Relaxed structures: Co4NiIn5

Films of Co4NiIn5 with (110) faces were cut to different thicknesses. Each has the bulk's composition, and bare surfaces. The in-plane lattice was held at the bulk's, and all atoms relaxed.

Co4NiIn5 (P4/mmm), spin-polarized, relaxed in r2SCAN (doubtful):
{"group": "P4/mmm", "cell": {"a": 3.12, "c": 15.466}, "sites": [["Co", "2g", 0, 0, 0.1991], ["Co", "2g", 0, 0, 0.3995], ["In", "1d", 0.5, 0.5, 0.5], ["In", "2h", 0.5, 0.5, 0.1006], ["In", "2h", 0.5, 0.5, 0.3], ["Ni", "1a", 0, 0, 0]]}

The (110) surface of Co4NiIn5 (P4/mmm), 4.4 Å film, spin-polarized, relaxed in PBEsol:
20
Lattice="15.3526 0 0 0 4.3665 0 0 0 15.1833" pbc="T T F"
In 4.467 0 5.794
In 10.885 0 5.794
In 1.517 0 6.249
In 13.836 0 6.249
In 7.676 0 6.503
Ni 0 2.183 6.774
Co 3.224 2.183 6.884
Co 12.129 2.183 6.884
Co 5.553 2.183 7
Co 9.8 2.183 7
Co 5.553 0 8.183
Co 9.8 0 8.183
Co 3.224 0 8.299
Co 12.129 0 8.299
Ni 0 0 8.409
In 7.676 2.183 8.68
In 1.517 2.183 8.934
In 13.836 2.183 8.934
In 4.467 2.183 9.389
In 10.885 2.183 9.389

The (110) surface of Co4NiIn5 (P4/mmm), 4.4 Å film, spin-polarized, relaxed in r2SCAN:
20
Lattice="15.467 0 0 0 4.4126 0 0 0 15.1833" pbc="T T F"
In 4.462 0 5.77
In 11.005 0 5.77
In 1.434 0 6.177
In 14.033 0 6.177
In 7.733 0 6.544
Ni 0 2.206 6.718
Co 3.153 2.206 6.914
Co 12.314 2.206 6.914
Co 5.58 2.206 6.998
Co 9.887 2.206 6.998
Co 5.58 0 8.185
Co 9.887 0 8.185
Co 3.153 0 8.269
Co 12.314 0 8.269
Ni 0 0 8.465
In 7.733 2.206 8.639
In 1.434 2.206 9.007
In 14.033 2.206 9.007
In 4.462 2.206 9.413
In 11.005 2.206 9.413

The (110) surface of Co4NiIn5 (P4/mmm), 6.5 Å film, spin-polarized, relaxed in PBEsol:
30
Lattice="15.3526 0 0 0 4.3665 0 0 0 17.3666" pbc="T T F"
In 1.553 0 6.323
In 4.615 0 6.344
In 7.676 0 6.341
In 10.738 0 6.344
In 13.8 0 6.323
Ni 0 2.183 6.633
Co 3.076 2.183 6.639
Co 6.14 2.183 6.641
Co 9.212 2.183 6.641
Co 12.277 2.183 6.639
Ni 0 0 8.683
Co 3.068 0 8.683
Co 6.145 0 8.683
Co 9.207 0 8.683
Co 12.285 0 8.683
In 1.541 2.183 8.683
In 4.608 2.183 8.683
In 7.676 2.183 8.683
In 10.745 2.183 8.683
In 13.811 2.183 8.683
Ni 0 2.183 10.733
Co 3.076 2.183 10.727
Co 6.14 2.183 10.725
Co 9.212 2.183 10.725
Co 12.277 2.183 10.727
In 1.553 0 11.044
In 4.615 0 11.023
In 7.676 0 11.026
In 10.738 0 11.023
In 13.8 0 11.044

The (110) surface of Co4NiIn5 (P4/mmm), 6.5 Å film, spin-polarized, relaxed in r2SCAN (doubtful):
30
Lattice="15.467 0 0 0 4.4126 0 0 0 17.3666" pbc="T T F"
In 1.469 0 6.228
In 13.998 0 6.228
In 4.608 0 6.284
In 7.733 0 6.267
In 10.859 0 6.284
Ni 0 2.206 6.548
Co 3.016 2.206 6.521
Co 6.177 2.206 6.515
Co 9.29 2.206 6.515
Co 12.451 2.206 6.521
Ni 0 0 8.683
Co 3.024 0 8.683
Co 6.19 0 8.683
Co 9.277 0 8.683
Co 12.443 0 8.683
In 1.469 2.206 8.683
In 4.615 2.206 8.683
In 7.733 2.206 8.683
In 10.852 2.206 8.683
In 13.998 2.206 8.683
Ni 0 2.206 10.819
Co 3.016 2.206 10.845
Co 12.451 2.206 10.845
Co 6.177 2.206 10.852
Co 9.29 2.206 10.852
In 1.469 0 11.139
In 4.608 0 11.083
In 7.733 0 11.099
In 10.859 0 11.083
In 13.998 0 11.139

The (110) surface of Co4NiIn5 (P4/mmm), 8.7 Å film, spin-polarized, relaxed in PBEsol:
40
Lattice="15.3526 0 0 0 4.3665 0 0 0 19.5499" pbc="T T F"
In 1.555 0 6.283
In 4.608 0 6.329
In 7.676 0 6.334
In 10.745 0 6.329
In 13.797 0 6.283
Ni 0 2.183 6.634
Co 3.053 2.183 6.663
Co 6.134 2.183 6.67
Co 9.218 2.183 6.67
Co 12.299 2.183 6.663
Ni 0 0 8.618
Co 3.05 0 8.667
Co 6.137 0 8.669
Co 9.216 0 8.669
Co 12.303 0 8.667
In 1.536 2.183 8.709
In 4.6 2.183 8.718
In 7.676 2.183 8.718
In 10.752 2.183 8.718
In 13.816 2.183 8.709
In 1.536 0 10.841
In 4.6 0 10.832
In 7.676 0 10.831
In 10.752 0 10.832
In 13.816 0 10.841
Ni 0 2.183 10.932
Co 3.05 2.183 10.883
Co 6.137 2.183 10.881
Co 9.216 2.183 10.881
Co 12.303 2.183 10.883
Ni 0 0 12.916
Co 3.053 0 12.887
Co 6.134 0 12.88
Co 9.218 0 12.88
Co 12.299 0 12.887
In 4.608 2.183 13.221
In 7.676 2.183 13.216
In 10.745 2.183 13.221
In 1.555 2.183 13.267
In 13.797 2.183 13.267

The (110) surface of Co4NiIn5 (P4/mmm), 8.7 Å film, spin-polarized, relaxed in r2SCAN (doubtful):
40
Lattice="15.467 0 0 0 4.4126 0 0 0 19.5499" pbc="T T F"
In 1.479 0 6.204
In 4.601 0 6.234
In 7.733 0 6.238
In 10.866 0 6.234
In 13.988 0 6.204
Co 3.025 2.206 6.524
Co 6.174 2.206 6.548
Co 9.293 2.206 6.548
Co 12.442 2.206 6.524
Ni 0 2.206 6.605
Co 3.036 0 8.548
Co 6.17 0 8.526
Co 9.297 0 8.526
Co 12.431 0 8.548
Ni 0 0 8.57
In 1.52 2.206 8.714
In 4.614 2.206 8.726
In 7.733 2.206 8.738
In 10.853 2.206 8.726
In 13.947 2.206 8.714
In 1.52 0 10.835
In 4.614 0 10.824
In 7.733 0 10.811
In 10.853 0 10.824
In 13.947 0 10.835
Ni 0 2.206 10.98
Co 3.036 2.206 11.002
Co 6.17 2.206 11.024
Co 9.297 2.206 11.024
Co 12.431 2.206 11.002
Ni 0 0 12.945
Co 3.025 0 13.026
Co 6.174 0 13.002
Co 9.293 0 13.002
Co 12.442 0 13.026
In 1.479 2.206 13.346
In 4.601 2.206 13.316
In 7.733 2.206 13.312
In 10.866 2.206 13.316
In 13.988 2.206 13.346
